Relaxed structures from a DFT study of Al on Si's site at the intrinsic stacking fault on (111) in SiC (F-43m)

They can include metastable forms, forms that only their symmetry keeps from distorting, and reference structures, such as a clean host or a free molecule. Many lattices were held, and may come from another functional. Learned potentials proposed many of the starting structures, and made any amorphous part.

A periodic cell with the fault and a point defect at one site (1 Al, 132 C and 131 Si atoms, charge -1), relaxed in r2SCAN:
264
Lattice="9.2362 -5.3325 0 0 10.6651 0 0 0 27.6685" pbc="T T T"
C 4.618 -2.667 1.876
C 7.697 -2.667 1.876
C 0.001 0 1.875
C 3.079 0 1.876
C 6.157 0 1.875
C 1.54 2.666 1.876
C 4.618 2.666 1.876
C 7.697 2.666 1.876
C 0 5.332 1.876
C 3.079 5.331 1.875
C 6.158 5.332 1.876
C 1.539 7.999 1.876
Si 6.157 -3.555 2.509
Si 1.54 -0.889 2.509
Si 4.618 -0.889 2.509
Si 7.695 -0.888 2.507
Si 0.001 1.777 2.509
Si 3.079 1.777 2.51
Si 6.157 1.777 2.509
Si 1.54 4.443 2.509
Si 4.618 4.443 2.509
Si 7.699 4.445 2.507
Si 0 7.11 2.509
Si 3.079 7.108 2.507
C 6.158 -3.556 4.39
C 1.54 -0.889 4.389
C 4.618 -0.889 4.389
C 7.693 -0.887 4.386
C 0.001 1.778 4.389
C 3.079 1.778 4.39
C 6.157 1.778 4.389
C 1.539 4.443 4.388
C 4.618 4.443 4.389
C 7.7 4.446 4.386
C 0 7.11 4.39
C 3.079 7.106 4.386
Si 7.699 -4.443 5.023
Si 6.156 -1.777 5.023
Si 9.232 -1.775 5.019
Si 1.541 0.889 5.028
Si 4.617 0.889 5.028
Si 7.695 0.889 5.023
Si 3.079 3.554 5.027
Si 6.162 3.557 5.019
Si 1.539 6.219 5.023
Si 4.618 6.219 5.023
Si 0.002 8.889 5.023
Si 3.079 8.883 5.02
C 7.7 -4.442 6.904
C 6.154 -1.777 6.904
C 9.228 -1.773 6.89
C 1.541 0.89 6.905
C 4.617 0.889 6.905
C 7.695 0.891 6.904
C 3.079 3.553 6.904
C 6.167 3.56 6.89
C 1.539 6.218 6.904
C 4.619 6.218 6.904
C 0.003 8.888 6.904
C 3.079 8.877 6.89
Si 7.695 -2.663 7.536
Si 0.005 0.003 7.538
Si 3.079 -0.013 7.545
Si 6.153 0.002 7.538
Si 9.232 -0.001 7.536
Si 1.529 2.673 7.545
Si 4.629 2.672 7.545
Si 7.699 2.67 7.536
Si 3.079 5.327 7.538
Si 6.162 5.332 7.536
Si 1.542 7.995 7.536
Si 4.616 7.995 7.536
C 7.682 -2.663 9.42
C 3.079 -0.082 9.39
C 0.004 0.002 9.42
C 6.154 0.002 9.42
C 9.226 0.011 9.42
C 1.468 2.707 9.39
C 4.689 2.707 9.39
C 7.711 2.67 9.42
C 3.079 5.328 9.42
C 6.168 5.343 9.42
C 1.535 7.984 9.42
C 4.622 7.984 9.42
Si 6.157 -3.555 10.042
Si 1.553 -0.895 10.035
Si 4.605 -0.895 10.035
Si 7.691 -0.886 10.042
Si 0.001 1.792 10.035
Al 3.078 1.778 10.045
Si 6.156 1.792 10.035
Si 1.527 4.435 10.035
Si 4.63 4.435 10.035
Si 7.703 4.447 10.042
Si 0 7.11 10.042
Si 3.079 7.103 10.042
C 6.158 -3.555 11.934
C 1.54 -0.888 11.933
C 4.618 -0.888 11.933
C 7.696 -0.888 11.933
C 0.001 1.777 11.933
C 6.157 1.778 11.933
C 1.54 4.443 11.933
C 4.618 4.443 11.933
C 7.698 4.444 11.934
C 0 7.11 11.934
C 3.079 7.109 11.933
C 3.079 1.777 12.022
Si 7.7 -4.442 12.558
Si 3.079 -1.775 12.558
Si 6.155 -1.776 12.558
Si 1.55 0.895 12.568
Si 4.608 0.895 12.568
Si 7.694 0.891 12.558
Si 3.079 3.543 12.569
Si 0.002 3.554 12.558
Si 6.155 3.554 12.558
Si 1.54 6.217 12.558
Si 4.619 6.217 12.558
Si 0.004 8.889 12.558
C 3.079 -1.777 14.458
C 6.158 -1.778 14.457
C 1.53 0.883 14.47
C 4.627 0.883 14.47
C 7.698 0.888 14.457
C 0.001 3.555 14.458
C 3.079 3.565 14.47
C 6.157 3.554 14.458
C 1.539 6.222 14.456
C 4.619 6.222 14.457
C 7.696 6.221 14.457
C -0.001 8.887 14.457
Si 6.158 -3.555 15.08
Si 9.235 -3.557 15.085
Si 4.62 -0.889 15.085
Si 7.697 -0.889 15.081
Si 3.078 1.777 15.077
Si 6.158 1.776 15.085
Si 1.54 4.445 15.085
Si 4.617 4.445 15.085
Si 7.696 4.443 15.081
Si 0 7.11 15.08
Si 3.079 7.11 15.08
Si 1.538 9.776 15.085
C 6.158 -3.555 16.978
C 9.234 -3.554 16.982
C 4.618 -0.891 16.982
C 7.696 -0.889 16.979
C 3.079 1.777 16.979
C 6.159 1.779 16.982
C 1.537 4.444 16.982
C 4.62 4.444 16.982
C 7.698 4.444 16.979
C 0 7.11 16.978
C 3.079 7.109 16.979
C 1.54 9.774 16.982
Si 7.697 -4.444 17.601
Si 6.157 -1.778 17.601
Si 9.235 -1.777 17.602
Si 1.54 0.889 17.599
Si 4.618 0.888 17.6
Si 7.697 0.889 17.601
Si 3.079 3.554 17.599
Si 6.159 3.555 17.602
Si 1.539 6.221 17.601
Si 4.619 6.221 17.601
Si 0 8.887 17.601
Si 3.079 8.886 17.602
C 7.697 -4.444 19.491
C 3.079 -1.778 19.492
C 6.158 -1.779 19.491
C 1.54 0.888 19.491
C 4.619 0.888 19.491
C 7.698 0.888 19.491
C 0 3.555 19.492
C 3.079 3.555 19.491
C 6.158 3.555 19.492
C 1.539 6.222 19.491
C 4.619 6.221 19.491
C 0 8.887 19.491
Si 4.618 -2.667 20.116
Si 7.697 -2.667 20.116
Si 0 0 20.115
Si 3.079 -0.001 20.115
Si 6.158 -0.001 20.115
Si 1.54 2.666 20.115
Si 4.619 2.666 20.116
Si 7.697 2.666 20.116
Si 0 5.332 20.116
Si 3.079 5.332 20.115
Si 6.158 5.332 20.116
Si 1.54 7.999 20.116
C 4.618 -2.667 22.005
C 7.697 -2.667 22.005
C 0 0 22.005
C 3.079 0 22.005
C 6.158 -0.001 22.005
C 1.54 2.666 22.005
C 4.618 2.666 22.005
C 7.697 2.666 22.005
C 0 5.332 22.005
C 3.079 5.332 22.005
C 6.158 5.332 22.005
C 1.539 7.999 22.005
Si 6.158 -3.555 22.631
Si 1.54 -0.889 22.631
Si 4.618 -0.889 22.631
Si 7.697 -0.889 22.631
Si 0 1.777 22.631
Si 3.079 1.777 22.631
Si 6.158 1.777 22.631
Si 1.54 4.443 22.631
Si 4.618 4.443 22.631
Si 7.697 4.443 22.631
Si 0 7.11 22.631
Si 3.079 7.11 22.631
C 6.158 -3.556 24.518
C 1.539 -0.889 24.517
C 4.618 -0.889 24.517
C 7.697 -0.889 24.517
C 0 1.777 24.517
C 3.079 1.777 24.517
C 6.158 1.777 24.518
C 1.539 4.444 24.517
C 4.618 4.444 24.518
C 7.697 4.443 24.518
C 0 7.11 24.518
C 3.079 7.11 24.517
Si 7.697 -4.444 25.147
Si 3.079 -1.778 25.146
Si 6.158 -1.778 25.146
Si 1.54 0.889 25.146
Si 4.618 0.888 25.146
Si 7.697 0.888 25.146
Si 0 3.555 25.146
Si 3.079 3.555 25.146
Si 6.157 3.555 25.147
Si 1.539 6.221 25.146
Si 4.618 6.221 25.146
Si 0 8.887 25.147
C 7.697 -4.445 27.031
C 3.079 -1.778 27.031
C 6.158 -1.778 27.031
C 1.54 0.888 27.031
C 4.618 0.888 27.031
C 7.697 0.888 27.031
C 0 3.554 27.031
C 3.079 3.554 27.031
C 6.158 3.554 27.032
C 1.539 6.221 27.031
C 4.618 6.221 27.031
C 0 8.887 27.031
Si 4.618 -2.667 27.662
Si 7.697 -2.667 27.662
Si 0.001 0 27.662
Si 3.079 0 27.662
Si 6.157 0 27.662
Si 1.54 2.666 27.662
Si 4.618 2.666 27.662
Si 7.697 2.666 27.662
Si 0 5.332 27.662
Si 3.079 5.332 27.661
Si 6.158 5.332 27.662
Si 1.54 7.998 27.662

A periodic cell with the fault and a point defect at one site (1 Al, 132 C and 131 Si atoms, charge -1), relaxed in r2SCAN:
264
Lattice="9.2362 -5.3325 0 0 10.6651 0 0 0 27.6685" pbc="T T T"
Si 3.079 -0.013 0.002
Si 1.528 2.673 0.002
Si 4.629 2.672 0.002
C 3.079 -0.082 1.847
C 1.468 2.707 1.847
C 4.689 2.707 1.847
C 7.682 -2.663 1.878
C 0.004 0.002 1.878
C 6.154 0.002 1.878
C 9.226 0.011 1.878
C 7.711 2.67 1.878
C 3.079 5.328 1.878
C 6.168 5.343 1.878
C 1.535 7.984 1.877
C 4.622 7.984 1.878
Si 6.157 -3.555 2.5
Si 1.553 -0.895 2.493
Si 4.605 -0.895 2.493
Si 7.691 -0.886 2.5
Si 0.002 1.792 2.493
Al 3.078 1.778 2.503
Si 6.156 1.792 2.493
Si 1.528 4.435 2.493
Si 4.63 4.435 2.493
Si 7.703 4.447 2.5
Si 0 7.11 2.501
Si 3.079 7.103 2.5
C 6.158 -3.555 4.393
C 1.54 -0.888 4.392
C 4.618 -0.888 4.392
C 7.696 -0.889 4.392
C 0.001 1.777 4.392
C 6.157 1.777 4.392
C 1.54 4.443 4.392
C 4.618 4.443 4.392
C 7.698 4.444 4.392
C 0 7.11 4.393
C 3.079 7.109 4.392
C 3.079 1.777 4.481
Si 7.7 -4.442 5.013
Si 3.079 -1.775 5.011
Si 6.155 -1.776 5.013
Si 1.551 0.895 5.024
Si 4.607 0.895 5.024
Si 7.694 0.89 5.013
Si 3.079 3.542 5.024
Si 0.003 3.553 5.012
Si 6.155 3.553 5.011
Si 1.54 6.217 5.013
Si 4.618 6.217 5.013
Si 0.003 8.889 5.013
C 3.079 -1.777 6.908
C 6.159 -1.778 6.908
C 1.531 0.883 6.922
C 4.627 0.883 6.922
C 7.698 0.888 6.908
C 0.001 3.555 6.908
C 3.079 3.565 6.922
C 6.157 3.555 6.908
C 9.235 3.555 6.908
C 1.54 6.222 6.908
C 4.618 6.222 6.908
C 7.696 6.221 6.908
Si 4.618 -2.665 7.528
Si 7.698 -2.667 7.528
Si 3.079 0.001 7.532
Si 6.16 -0.001 7.535
Si 1.541 2.665 7.532
Si 4.617 2.665 7.532
Si 7.696 2.666 7.528
Si 0.001 5.332 7.528
Si 3.079 5.335 7.535
Si 6.157 5.332 7.528
Si 9.234 5.331 7.535
Si 1.539 8 7.528
C 4.618 -2.666 9.422
C 7.698 -2.667 9.422
C 3.079 -0.001 9.426
C 6.161 -0.002 9.427
C 1.539 2.666 9.426
C 4.619 2.666 9.426
C 7.696 2.666 9.422
C 0.001 5.332 9.422
C 3.079 5.336 9.427
C 6.157 5.332 9.422
C 9.233 5.331 9.427
C 1.539 7.999 9.422
Si 6.158 -3.555 10.044
Si 1.539 -0.889 10.045
Si 4.619 -0.889 10.045
Si 7.699 -0.89 10.046
Si 0 1.777 10.046
Si 3.079 1.777 10.046
Si 6.158 1.776 10.046
Si 1.54 4.444 10.045
Si 4.618 4.444 10.046
Si 7.695 4.443 10.046
Si 0 7.11 10.044
Si 3.079 7.112 10.046
C 6.157 -3.555 11.935
C 1.539 -0.889 11.936
C 4.619 -0.889 11.936
C 7.698 -0.89 11.936
C 0 1.777 11.936
C 3.079 1.777 11.937
C 6.158 1.777 11.936
C 1.54 4.444 11.936
C 4.618 4.444 11.936
C 7.696 4.443 11.936
C 0 7.11 11.935
C 3.079 7.111 11.936
Si 7.697 -4.444 12.564
Si 3.079 -1.777 12.565
Si 6.158 -1.778 12.564
Si 1.539 0.888 12.564
Si 4.619 0.888 12.564
Si 7.697 0.888 12.564
Si 0.001 3.554 12.565
Si 3.079 3.555 12.564
Si 6.157 3.554 12.565
Si 1.54 6.221 12.564
Si 4.618 6.221 12.564
Si 0 8.887 12.564
C 7.697 -4.444 14.457
C 3.079 -1.778 14.457
C 6.158 -1.778 14.457
C 1.539 0.888 14.457
C 4.618 0.888 14.457
C 7.697 0.888 14.457
C 0 3.554 14.457
C 3.079 3.555 14.457
C 6.157 3.554 14.457
C 1.539 6.221 14.457
C 4.618 6.221 14.457
C 0 8.887 14.457
Si 6.157 -3.555 15.086
Si 1.539 -0.889 15.086
Si 4.618 -0.889 15.086
Si 7.697 -0.889 15.086
Si 0 1.777 15.086
Si 3.079 1.777 15.086
Si 6.158 1.777 15.086
Si 1.54 4.443 15.086
Si 4.618 4.443 15.086
Si 7.697 4.443 15.086
Si 0 7.11 15.086
Si 3.079 7.11 15.086
C 6.158 -3.555 16.977
C 1.54 -0.889 16.977
C 4.618 -0.889 16.977
C 7.697 -0.889 16.977
C 0 1.777 16.977
C 3.079 1.777 16.976
C 6.158 1.777 16.977
C 1.54 4.443 16.977
C 4.618 4.443 16.977
C 7.697 4.443 16.977
C 0 7.11 16.977
C 3.079 7.11 16.977
Si 7.697 -4.444 17.605
Si 3.079 -1.778 17.605
Si 6.158 -1.778 17.605
Si 1.54 0.888 17.604
Si 4.618 0.888 17.604
Si 7.697 0.888 17.605
Si 0 3.554 17.605
Si 3.079 3.554 17.604
Si 6.158 3.555 17.605
Si 1.54 6.221 17.605
Si 4.618 6.221 17.605
Si 0 8.887 17.605
C 7.697 -4.444 19.488
C 3.079 -1.778 19.488
C 6.158 -1.778 19.488
C 1.54 0.888 19.487
C 4.618 0.888 19.487
C 7.697 0.888 19.488
C 0 3.554 19.488
C 3.079 3.554 19.487
C 6.158 3.554 19.488
C 1.54 6.221 19.488
C 4.619 6.221 19.487
C 0 8.887 19.488
Si 4.619 -2.667 20.119
Si 7.697 -2.667 20.119
Si 0.001 0 20.119
Si 3.079 0 20.119
Si 6.158 0 20.119
Si 1.54 2.666 20.119
Si 4.618 2.666 20.119
Si 7.697 2.666 20.119
Si 0 5.332 20.119
Si 3.079 5.332 20.119
Si 6.158 5.332 20.119
Si 1.54 7.998 20.119
C 4.618 -2.667 22.001
C 7.697 -2.667 22.001
C 0.001 0 22
C 3.079 0 22.001
C 6.157 0 22
C 1.54 2.666 22.001
C 4.618 2.666 22.001
C 7.697 2.666 22.001
C 0 5.332 22.001
C 3.079 5.331 22
C 6.158 5.332 22.001
C 1.54 7.998 22.001
Si 6.158 -3.555 22.634
Si 1.54 -0.889 22.634
Si 4.618 -0.889 22.634
Si 7.696 -0.888 22.632
Si 0.001 1.777 22.634
Si 3.079 1.777 22.636
Si 6.157 1.777 22.634
Si 1.54 4.443 22.634
Si 4.618 4.443 22.634
Si 7.699 4.444 22.632
Si 0 7.11 22.635
Si 3.079 7.108 22.632
C 6.157 -3.555 24.515
C 1.54 -0.889 24.513
C 4.618 -0.889 24.513
C 7.694 -0.887 24.51
C 0.001 1.778 24.513
C 3.079 1.777 24.515
C 6.157 1.778 24.513
C 1.539 4.443 24.513
C 4.618 4.443 24.513
C 7.7 4.445 24.51
C 0 7.11 24.515
C 3.079 7.106 24.51
Si 7.699 -4.443 25.148
Si 6.156 -1.777 25.148
Si 9.232 -1.776 25.144
Si 7.695 0.89 25.149
Si 6.161 3.557 25.144
Si 1.54 6.219 25.148
Si 4.618 6.219 25.148
Si 0.002 8.889 25.148
Si 3.079 8.883 25.144
Si 1.541 0.889 25.153
Si 4.617 0.889 25.153
Si 3.079 3.554 25.153
C 7.7 -4.442 27.029
C 6.154 -1.777 27.029
C 9.227 -1.773 27.015
C 1.541 0.89 27.03
C 4.617 0.889 27.031
C 7.695 0.891 27.029
C 3.079 3.553 27.03
C 6.166 3.56 27.015
C 1.539 6.218 27.029
C 4.619 6.217 27.029
C 0.004 8.888 27.029
C 3.079 8.877 27.015
Si 7.695 -2.663 27.661
Si 0.005 0.003 27.664
Si 6.153 0.003 27.664
Si 9.232 -0.001 27.661
Si 7.699 2.67 27.662
Si 3.079 5.326 27.664
Si 6.162 5.332 27.661
Si 1.542 7.995 27.661
Si 4.616 7.995 27.662

A periodic cell with the fault and a point defect at one site (1 Al, 132 C and 131 Si atoms, charge -1), relaxed in r2SCAN:
264
Lattice="9.2362 -5.3325 0 0 10.6651 0 0 0 27.6685" pbc="T T T"
C 4.617 -2.666 1.878
C 7.697 -2.667 1.878
C 3.078 0 1.878
C 6.157 0 1.88
C 1.539 2.666 1.878
C 4.619 2.667 1.878
C 7.697 2.667 1.878
C 0 5.332 1.878
C 3.079 5.333 1.88
C 6.158 5.333 1.878
C 1.539 8 1.878
C 0 0 1.968
Si 6.16 -3.556 2.497
Si 1.528 -0.882 2.51
Si 4.615 -0.887 2.499
Si 7.697 -0.892 2.499
Si 0 1.765 2.51
Si 3.076 1.776 2.497
Si 6.16 1.78 2.498
Si 1.539 4.44 2.499
Si 4.622 4.445 2.498
Si 7.708 4.451 2.51
Si 0 7.113 2.497
Si 3.076 7.112 2.499
C 6.158 -3.555 4.393
C 1.548 -0.894 4.409
C 4.619 -0.89 4.394
C 7.697 -0.888 4.394
C 0 1.788 4.409
C 3.078 1.777 4.393
C 6.156 1.777 4.394
C 1.539 4.445 4.394
C 4.617 4.443 4.394
C 7.688 4.439 4.409
C 0 7.111 4.394
C 3.08 7.11 4.394
Si 7.698 -4.445 5.018
Si 3.081 -1.779 5.021
Si 6.158 -1.778 5.014
Si 1.538 0.888 5.018
Si 4.617 0.888 5.014
Si 7.697 0.89 5.014
Si 0 3.558 5.021
Si 3.078 3.555 5.014
Si 6.155 3.554 5.021
Si 1.539 6.222 5.014
Si 4.619 6.22 5.014
Si 0 8.889 5.018
C 7.696 -4.444 6.912
C 3.082 -1.78 6.913
C 6.158 -1.778 6.908
C 1.54 0.889 6.912
C 4.618 0.888 6.908
C 7.697 0.889 6.908
C 0 3.559 6.914
C 3.078 3.555 6.908
C 6.154 3.553 6.913
C 1.54 6.222 6.908
C 4.619 6.221 6.908
C 0 8.887 6.912
Si 4.62 -2.667 7.533
Si 7.698 -2.666 7.532
Si 0 0 7.532
Si 3.079 -0.001 7.532
Si 6.158 0 7.53
Si 1.539 2.666 7.532
Si 4.616 2.665 7.533
Si 7.696 2.667 7.532
Si 0 5.334 7.533
Si 3.079 5.332 7.53
Si 6.157 5.332 7.532
Si 1.54 7.999 7.532
C 4.62 -2.667 9.423
C 7.697 -2.666 9.423
C 0 0 9.423
C 3.08 -0.001 9.423
C 6.158 0 9.422
C 1.54 2.666 9.423
C 4.617 2.665 9.423
C 7.697 2.666 9.423
C 0 5.334 9.423
C 3.079 5.332 9.422
C 6.157 5.332 9.423
C 1.54 7.998 9.423
Si 6.159 -3.555 10.047
Si 1.54 -0.889 10.046
Si 4.619 -0.889 10.046
Si 7.697 -0.888 10.046
Si 0 1.777 10.046
Si 3.079 1.777 10.047
Si 6.157 1.777 10.046
Si 1.539 4.444 10.046
Si 4.618 4.443 10.046
Si 7.697 4.444 10.046
Si 0 7.111 10.047
Si 3.08 7.11 10.046
C 6.159 -3.555 11.935
C 1.54 -0.889 11.934
C 4.619 -0.889 11.934
C 7.698 -0.888 11.934
C 0.001 1.778 11.934
C 3.079 1.777 11.935
C 6.158 1.778 11.934
C 1.54 4.444 11.934
C 4.618 4.444 11.934
C 7.697 4.444 11.934
C 0.001 7.111 11.935
C 3.08 7.11 11.934
Si 7.698 -4.444 12.565
Si 3.08 -1.778 12.565
Si 6.158 -1.777 12.565
Si 1.54 0.889 12.565
Si 4.619 0.889 12.565
Si 7.698 0.889 12.565
Si 0.001 3.555 12.565
Si 3.079 3.555 12.565
Si 6.158 3.555 12.565
Si 1.54 6.222 12.565
Si 4.619 6.221 12.565
Si 0.001 8.888 12.565
C 7.698 -4.444 14.455
C 3.08 -1.777 14.455
C 6.158 -1.777 14.455
C 1.54 0.889 14.455
C 4.619 0.889 14.455
C 7.698 0.889 14.455
C 0.001 3.555 14.455
C 3.08 3.555 14.455
C 6.158 3.555 14.455
C 1.54 6.222 14.455
C 4.619 6.221 14.455
C 0.001 8.888 14.455
Si 6.159 -3.555 15.087
Si 1.54 -0.889 15.087
Si 4.619 -0.888 15.087
Si 7.698 -0.888 15.087
Si 0.001 1.778 15.087
Si 3.08 1.778 15.087
Si 6.158 1.778 15.087
Si 1.54 4.444 15.087
Si 4.619 4.444 15.087
Si 7.698 4.444 15.087
Si 0.001 7.11 15.087
Si 3.08 7.11 15.087
C 6.159 -3.555 16.976
C 1.54 -0.889 16.975
C 4.619 -0.889 16.976
C 7.698 -0.889 16.976
C 0.001 1.777 16.975
C 3.08 1.778 16.976
C 6.159 1.778 16.975
C 1.54 4.444 16.976
C 4.619 4.444 16.975
C 7.698 4.444 16.975
C 0.001 7.11 16.976
C 3.08 7.11 16.976
Si 7.698 -4.444 17.606
Si 3.079 -1.777 17.605
Si 6.159 -1.777 17.606
Si 1.54 0.889 17.606
Si 4.619 0.889 17.606
Si 7.698 0.889 17.606
Si 0.001 3.555 17.605
Si 3.08 3.555 17.606
Si 6.159 3.555 17.605
Si 1.541 6.221 17.606
Si 4.619 6.221 17.606
Si 0.001 8.888 17.606
C 7.698 -4.444 19.486
C 3.079 -1.777 19.485
C 6.158 -1.777 19.487
C 1.54 0.889 19.486
C 4.619 0.889 19.486
C 7.698 0.889 19.487
C 0.001 3.554 19.485
C 3.08 3.555 19.487
C 6.16 3.556 19.485
C 1.541 6.221 19.486
C 4.619 6.222 19.486
C 0.001 8.888 19.486
Si 4.617 -2.665 20.118
Si 7.698 -2.666 20.12
Si 0.001 0 20.122
Si 3.079 0 20.12
Si 6.159 0 20.121
Si 1.54 2.666 20.12
Si 4.621 2.668 20.118
Si 7.698 2.667 20.12
Si 0.001 5.331 20.118
Si 3.08 5.333 20.121
Si 6.159 5.333 20.12
Si 1.54 7.999 20.12
C 4.615 -2.664 21.996
C 7.697 -2.667 21.999
C 0.001 0 22.001
C 3.079 0.001 21.999
C 6.158 0 22.002
C 1.54 2.665 21.999
C 4.623 2.669 21.996
C 7.699 2.667 21.999
C 0.001 5.328 21.996
C 3.08 5.333 22.002
C 6.159 5.333 21.999
C 1.539 7.999 21.999
Si 6.154 -3.552 22.63
Si 1.539 -0.888 22.638
Si 4.617 -0.887 22.634
Si 7.698 -0.891 22.634
Si 0.001 1.776 22.639
Si 3.084 1.78 22.63
Si 6.16 1.779 22.634
Si 1.54 4.442 22.634
Si 4.621 4.445 22.634
Si 7.699 4.444 22.639
Si 0.001 7.105 22.63
Si 3.078 7.111 22.634
C 6.149 -3.55 24.5
C 1.539 -0.888 24.515
C 4.616 -0.886 24.514
C 7.697 -0.892 24.514
C 0.001 1.776 24.515
C 3.088 1.783 24.5
C 6.161 1.779 24.514
C 1.541 4.441 24.514
C 4.621 4.446 24.514
C 7.699 4.445 24.515
C 0.001 7.1 24.501
C 3.076 7.111 24.514
Si 3.075 -1.774 25.149
Si 6.154 -1.778 25.147
Si 4.62 0.893 25.147
Si 7.7 0.886 25.147
Si 0.001 3.549 25.149
Si 3.083 3.555 25.147
Si 6.163 3.558 25.149
Si 1.538 6.218 25.147
Si 4.617 6.225 25.147
Si 7.686 -4.437 25.156
Si 1.551 0.895 25.156
Si 0.001 8.875 25.156
C 7.625 -4.402 27.001
C 3.075 -1.775 27.032
C 6.148 -1.766 27.032
C 1.61 0.93 27.001
C 4.632 0.893 27.032
C 7.693 0.875 27.032
C 0 3.551 27.032
C 3.089 3.566 27.032
C 6.162 3.557 27.032
C 1.544 6.207 27.032
C 4.604 6.225 27.032
C 0 8.806 27.001
Si 7.685 -2.674 27.648
Si 3.078 0.015 27.648
Si 1.552 2.658 27.648
Si 7.711 2.661 27.648
Si 6.159 5.347 27.648
Si 1.527 7.993 27.647
Si 4.613 -2.663 27.654
Al 0 0.001 27.658
Si 6.157 0 27.655
Si 4.624 2.67 27.654
Si 0 5.326 27.654
Si 3.079 5.333 27.655
